Relaxed structures: Fm-3m Ag(110) on Fm-3m PbF2(110)

2 cells of Ag(110) on 1 of PbF2(110), with [001] along [1-10]; the film is strained by +2.1% and +2.1% in the plane and −1.3% along its normal. The learned potential PET-MAD placed the film on the substrate, for up to three pairs of terminations. DFT then relaxed up to 6 Å on each side of the interface, with the rest of the substrate held and the rest of the film rigid, and the same atoms of each slab alone.

The interface (Ag16F18Pb9), relaxed in r2SCAN+rVV10:
43
Lattice="4.1675 0 0 0 5.8937 0 0 0 43.2" pbc="T T F"
F 2.086 1.389 7.338
F 2.084 4.497 7.316
Pb 4.15 5.891 7.274
F 4.167 1.4 9.178
Pb 2.08 2.947 9.155
F 4.164 4.49 9.173
F 2.083 1.457 11.392
F 2.087 4.429 11.385
Pb 4.163 5.891 11.399
F 0 1.473 13.456
Pb 2.084 2.947 13.456
F 0 4.42 13.456
Pb 0 0 15.54
F 2.084 1.473 15.54
F 2.084 4.42 15.54
F 0 1.473 17.624
Pb 2.084 2.947 17.624
F 0 4.42 17.624
F 2.083 1.463 19.685
F 2.084 4.428 19.686
Pb 4.166 5.893 19.687
F 4.165 1.442 21.834
Pb 2.081 2.945 21.82
F 4.164 4.448 21.834
F 2.081 1.423 23.742
F 2.081 4.465 23.742
Pb 4.16 5.892 23.814
Ag 2.064 1.483 26.165
Ag 2.064 4.391 26.164
Ag 4.148 2.935 27.433
Ag 4.148 5.881 27.414
Ag 2.063 1.453 28.905
Ag 2.063 4.404 28.904
Ag 4.147 2.925 30.308
Ag 4.147 5.872 30.302
Ag 2.063 1.449 31.734
Ag 2.063 4.396 31.734
Ag 4.146 2.925 33.127
Ag 4.146 5.872 33.127
Ag 2.061 1.447 34.623
Ag 2.061 4.394 34.623
Ag 4.142 2.919 35.892
Ag 4.142 5.866 35.892

The strained slab of Fm-3m Ag(110) alone (Ag16), relaxed in r2SCAN+rVV10:
16
Lattice="4.1675 0 0 0 5.8937 0 0 0 23.04" pbc="T T F"
Ag 2.051 1.453 6.646
Ag 2.05 4.4 6.645
Ag 4.137 2.929 7.91
Ag 4.139 5.875 7.912
Ag 2.056 1.445 9.417
Ag 2.057 4.393 9.419
Ag 4.14 2.916 10.799
Ag 4.14 5.862 10.8
Ag 2.057 1.441 12.237
Ag 2.057 4.388 12.237
Ag 4.141 2.917 13.63
Ag 4.141 5.864 13.63
Ag 2.055 1.439 15.126
Ag 2.055 4.386 15.126
Ag 4.137 2.911 16.395
Ag 4.137 5.858 16.395
